Relaxed structures from a DFT study of CCOH adsorbed on Ru(0001)

They can include metastable forms and reference structures, such as a clean host or a free molecule. Learned potentials proposed many of the starting structures, and made any amorphous part.

A slab (C2HORu64), relaxed in rev-vdW-DF2 with the first 32 atoms held:
68
Lattice="10.8425 0 0 -5.4212 9.3898 0 0 0 22.5" pbc="T T F"
Ru 0 1.565 6
Ru 2.711 1.565 6
Ru 5.421 1.565 6
Ru 8.132 1.565 6
Ru -1.355 3.912 6
Ru 1.355 3.912 6
Ru 4.066 3.912 6
Ru 6.777 3.912 6
Ru -2.711 6.26 6
Ru 0 6.26 6
Ru 2.711 6.26 6
Ru 5.421 6.26 6
Ru -4.066 8.607 6
Ru -1.355 8.607 6
Ru 1.355 8.607 6
Ru 4.066 8.607 6
Ru 1.355 0.783 8.138
Ru 4.066 0.783 8.138
Ru 6.777 0.783 8.138
Ru 9.487 0.783 8.138
Ru 0 3.13 8.138
Ru 2.711 3.13 8.138
Ru 5.421 3.13 8.138
Ru 8.132 3.13 8.138
Ru -1.355 5.477 8.138
Ru 1.355 5.477 8.138
Ru 4.066 5.477 8.138
Ru 6.777 5.477 8.138
Ru -2.711 7.825 8.138
Ru 0 7.825 8.138
Ru 2.711 7.825 8.138
Ru 5.421 7.825 8.138
Ru 4.073 8.612 10.234
Ru -0.007 1.556 10.279
Ru 2.728 1.573 10.273
Ru 5.419 1.57 10.274
Ru 8.153 1.553 10.282
Ru -1.349 3.906 10.268
Ru 1.364 3.904 10.271
Ru 4.072 3.913 10.259
Ru 6.78 3.905 10.273
Ru -2.703 6.258 10.267
Ru 0.006 6.258 10.267
Ru 2.717 6.259 10.28
Ru 5.427 6.258 10.283
Ru -4.047 8.621 10.262
Ru -1.347 8.6 10.269
Ru 1.348 8.619 10.258
Ru 1.409 0.821 12.325
Ru 4.067 0.767 12.33
Ru 6.734 0.817 12.327
Ru -0.014 3.107 12.339
Ru 8.151 3.104 12.337
Ru 2.72 3.15 12.333
Ru 5.422 3.15 12.331
Ru 1.333 5.444 12.335
Ru 6.802 5.449 12.335
Ru -1.352 5.469 12.324
Ru -2.707 7.832 12.332
Ru 0.005 7.828 12.333
Ru 9.489 0.815 12.443
Ru 4.071 5.565 12.421
Ru 2.585 7.758 12.366
Ru 5.55 7.764 12.363
C 4.071 8.531 13.54
C 4.062 7.163 13.955
H 4.058 5.839 15.327
O 4.062 6.814 15.264

A slab (C2HORu64), relaxed in rev-vdW-DF2 with the first 32 atoms held:
68
Lattice="10.8425 0 0 -5.4212 9.3898 0 0 0 22.5" pbc="T T F"
Ru 0 1.565 6
Ru 2.711 1.565 6
Ru 5.421 1.565 6
Ru 8.132 1.565 6
Ru -1.355 3.912 6
Ru 1.355 3.912 6
Ru 4.066 3.912 6
Ru 6.777 3.912 6
Ru -2.711 6.26 6
Ru 0 6.26 6
Ru 2.711 6.26 6
Ru 5.421 6.26 6
Ru -4.066 8.607 6
Ru -1.355 8.607 6
Ru 1.355 8.607 6
Ru 4.066 8.607 6
Ru 1.355 0.783 8.138
Ru 4.066 0.783 8.138
Ru 6.777 0.783 8.138
Ru 9.487 0.783 8.138
Ru 0 3.13 8.138
Ru 2.711 3.13 8.138
Ru 5.421 3.13 8.138
Ru 8.132 3.13 8.138
Ru -1.355 5.477 8.138
Ru 1.355 5.477 8.138
Ru 4.066 5.477 8.138
Ru 6.777 5.477 8.138
Ru -2.711 7.825 8.138
Ru 0 7.825 8.138
Ru 2.711 7.825 8.138
Ru 5.421 7.825 8.138
Ru 2.711 1.565 10.241
Ru 0.011 1.559 10.278
Ru 5.429 1.562 10.267
Ru 8.139 1.561 10.273
Ru -1.36 3.915 10.271
Ru 1.366 3.906 10.279
Ru 4.066 3.907 10.265
Ru 6.788 3.914 10.271
Ru -2.706 6.249 10.272
Ru 0.007 6.256 10.274
Ru 2.716 6.255 10.268
Ru 5.424 6.258 10.269
Ru -4.061 8.611 10.265
Ru -1.35 8.602 10.266
Ru 1.358 8.606 10.264
Ru 4.073 8.605 10.268
Ru 6.792 0.777 12.332
Ru 9.488 0.779 12.337
Ru 5.466 3.15 12.328
Ru 8.125 3.119 12.332
Ru -0.036 3.151 12.329
Ru -1.349 5.489 12.332
Ru 1.358 5.479 12.337
Ru 4.057 5.458 12.332
Ru 6.77 5.481 12.327
Ru -2.705 7.777 12.328
Ru 0.012 7.816 12.332
Ru 2.713 7.824 12.329
Ru 5.434 7.843 12.332
Ru 1.266 0.737 12.406
Ru 4.123 0.751 12.415
Ru 2.705 3.231 12.406
C 2.559 1.651 13.642
C 3.622 1.061 14.295
H 4.785 0.431 15.62
O 3.931 0.908 15.561

A slab (C2HORu64), relaxed in rev-vdW-DF2 with the first 32 atoms held:
68
Lattice="10.8425 0 0 -5.4212 9.3898 0 0 0 22.5" pbc="T T F"
Ru 0 1.565 6
Ru 2.711 1.565 6
Ru 5.421 1.565 6
Ru 8.132 1.565 6
Ru -1.355 3.912 6
Ru 1.355 3.912 6
Ru 4.066 3.912 6
Ru 6.777 3.912 6
Ru -2.711 6.26 6
Ru 0 6.26 6
Ru 2.711 6.26 6
Ru 5.421 6.26 6
Ru -4.066 8.607 6
Ru -1.355 8.607 6
Ru 1.355 8.607 6
Ru 4.066 8.607 6
Ru 1.355 0.783 8.138
Ru 4.066 0.783 8.138
Ru 6.777 0.783 8.138
Ru 9.487 0.783 8.138
Ru 0 3.13 8.138
Ru 2.711 3.13 8.138
Ru 5.421 3.13 8.138
Ru 8.132 3.13 8.138
Ru -1.355 5.477 8.138
Ru 1.355 5.477 8.138
Ru 4.066 5.477 8.138
Ru 6.777 5.477 8.138
Ru -2.711 7.825 8.138
Ru 0 7.825 8.138
Ru 2.711 7.825 8.138
Ru 5.421 7.825 8.138
Ru 5.417 6.269 10.25
Ru 0.002 1.561 10.273
Ru 2.718 1.56 10.266
Ru 5.432 1.56 10.271
Ru 8.137 1.559 10.25
Ru -1.349 3.906 10.275
Ru 1.362 3.912 10.266
Ru 4.073 3.912 10.268
Ru 6.783 3.905 10.275
Ru -2.704 6.259 10.251
Ru 0.019 6.271 10.251
Ru 2.718 6.256 10.265
Ru -4.047 8.596 10.279
Ru -1.36 8.598 10.276
Ru 1.366 8.614 10.273
Ru 4.07 8.612 10.274
Ru 1.37 0.769 12.33
Ru 4.056 0.767 12.333
Ru 6.788 0.808 12.33
Ru 9.483 0.81 12.328
Ru 0.043 3.105 12.336
Ru 2.711 3.129 12.324
Ru 5.379 3.099 12.336
Ru 1.346 5.48 12.321
Ru 4.082 5.482 12.321
Ru 2.711 7.821 12.329
Ru 5.405 7.848 12.327
Ru 0.03 7.856 12.324
Ru 8.139 3.154 12.438
Ru -1.235 5.502 12.4
Ru 6.664 5.495 12.403
Ru -2.711 7.793 12.414
C -2.71 4.728 13.648
C -2.684 6.109 13.958
O -2.675 6.568 15.237
H -2.636 7.545 15.222
